Relaxed structures: R-3m LaCuO2(01-12) on Fm-3m BaO(100)

2 cells of LaCuO2(01-12) on 3 of BaO(100), with [2-1-10] along [011]; the film is strained by +1.8% and −3.4% in the plane and +1.2% along its normal. The learned potential PET-MAD placed the film on the substrate, for up to three pairs of terminations. DFT then relaxed up to 6 Å on each side of the interface, with the rest of the substrate held and the rest of the film rigid, and the same atoms of each slab alone.

The interface (21 Ba, 12 Cu, 12 La and 45 O atoms), relaxed in r2SCAN+rVV10:
90
Lattice="3.9007 0 0 0 11.702 0 0 0 50.4" pbc="T T F"
Ba 3.9 3.9 7.42
Ba 3.9 7.8 7.42
Ba 3.9 11.701 7.42
O 1.946 1.942 7.558
O 1.946 5.843 7.558
O 1.946 9.743 7.558
O 3.893 0.004 10.092
O 3.893 3.905 10.092
O 3.893 7.806 10.092
Ba 1.953 1.954 10.15
Ba 1.953 5.855 10.15
Ba 1.953 9.755 10.15
Ba 0 0 12.93
O 1.95 1.95 12.93
Ba 0 3.901 12.93
O 1.95 5.851 12.93
Ba 0 7.801 12.93
O 1.95 9.752 12.93
O 0 0 15.688
Ba 1.95 1.95 15.688
O 0 3.901 15.688
Ba 1.95 5.851 15.688
O 0 7.801 15.688
Ba 1.95 9.752 15.688
Ba 0 0 18.446
O 1.95 1.95 18.446
Ba 0 3.901 18.446
O 1.95 5.851 18.446
Ba 0 7.801 18.446
O 1.95 9.752 18.446
Ba 1.95 1.925 21.103
O 0.002 4.001 21.128
Ba 1.953 5.875 21.226
O 0.002 11.668 21.24
O 0.002 7.776 21.346
Ba 1.955 9.732 21.342
O 1.954 1.905 23.603
Ba 0.003 0.128 23.939
Ba 0.001 3.767 23.851
O 1.952 9.901 24.105
Ba 0.015 7.803 24.268
O 1.954 5.721 24.492
O 0.006 3.484 26.401
O 0.004 9.182 26.483
La 1.954 10.421 26.829
La 1.955 4.803 26.87
Cu 0.006 1.822 27.055
O 0.005 0.093 27.527
Cu 0.005 7.695 27.465
O 0.006 5.957 27.777
O 1.956 10.128 29.192
O 1.956 4.272 29.263
Cu 1.956 2.616 29.932
Cu 1.956 8.455 29.868
La 0.004 11.415 29.981
La 0.005 5.484 30.077
O 1.956 0.989 30.684
O 1.956 6.877 30.721
O 0.006 5.409 32.45
O 0.006 11.26 32.45
La 1.955 0.832 33.144
Cu 0.004 3.761 33.144
La 1.955 6.683 33.144
Cu 0.004 9.612 33.144
O 0.004 2.111 33.836
O 0.004 7.962 33.836
O 1.956 0.73 35.577
O 1.956 6.581 35.577
La 0.005 2.004 36.271
Cu 1.954 4.933 36.271
La 0.005 7.855 36.271
Cu 1.954 10.784 36.271
O 1.955 3.283 36.963
O 1.955 9.134 36.963
O 0.006 1.847 38.681
O 0.006 7.698 38.681
Cu 0.004 0.214 39.406
La 1.954 3.117 39.391
Cu 0.004 6.065 39.406
La 1.954 8.968 39.391
O 0.005 4.42 40.121
O 0.005 10.271 40.121
O 1.956 2.923 41.758
O 1.956 8.774 41.758
Cu 1.956 1.24 42.344
Cu 1.956 7.091 42.344
La 0.005 4.311 42.455
La 0.005 10.162 42.455
O 1.957 5.444 43.012
O 1.957 11.295 43.012

The strained slab of R-3m LaCuO2(01-12) alone (12 Cu, 12 La and 24 O atoms), relaxed in r2SCAN+rVV10:
48
Lattice="3.9007 0 0 0 11.702 0 0 0 30.24" pbc="T T F"
O 0.009 3.306 6.773
O 0.011 9.157 6.774
Cu 0.011 1.661 7.443
La 1.96 4.443 7.359
Cu 0.011 7.512 7.443
La 1.96 10.295 7.359
O 0.009 5.834 8.042
O 0.01 11.686 8.043
O 1.959 4.302 9.689
O 1.96 10.153 9.69
Cu 1.959 2.663 10.4
La 0.007 5.614 10.428
Cu 1.959 8.514 10.4
La 0.009 11.466 10.428
O 1.958 1.04 11.135
O 1.958 6.89 11.135
O 0.007 5.432 12.865
O 0.007 11.283 12.865
La 1.956 0.855 13.56
Cu 0.004 3.785 13.56
La 1.956 6.706 13.56
Cu 0.004 9.636 13.56
O 0.005 2.134 14.251
O 0.005 7.985 14.251
O 1.957 0.753 15.992
O 1.957 6.604 15.992
La 0.006 2.027 16.686
Cu 1.955 4.957 16.687
La 0.006 7.879 16.686
Cu 1.955 10.808 16.687
O 1.955 3.306 17.378
O 1.955 9.157 17.378
O 0.006 1.87 19.096
O 0.006 7.721 19.096
Cu 0.005 0.237 19.822
La 1.954 3.14 19.806
Cu 0.005 6.088 19.822
La 1.954 8.991 19.806
O 0.006 4.444 20.537
O 0.006 10.295 20.537
O 1.957 2.946 22.173
O 1.957 8.797 22.173
Cu 1.957 1.263 22.759
Cu 1.957 7.114 22.759
La 0.006 4.334 22.871
La 0.006 10.185 22.871
O 1.957 5.467 23.428
O 1.957 11.318 23.428
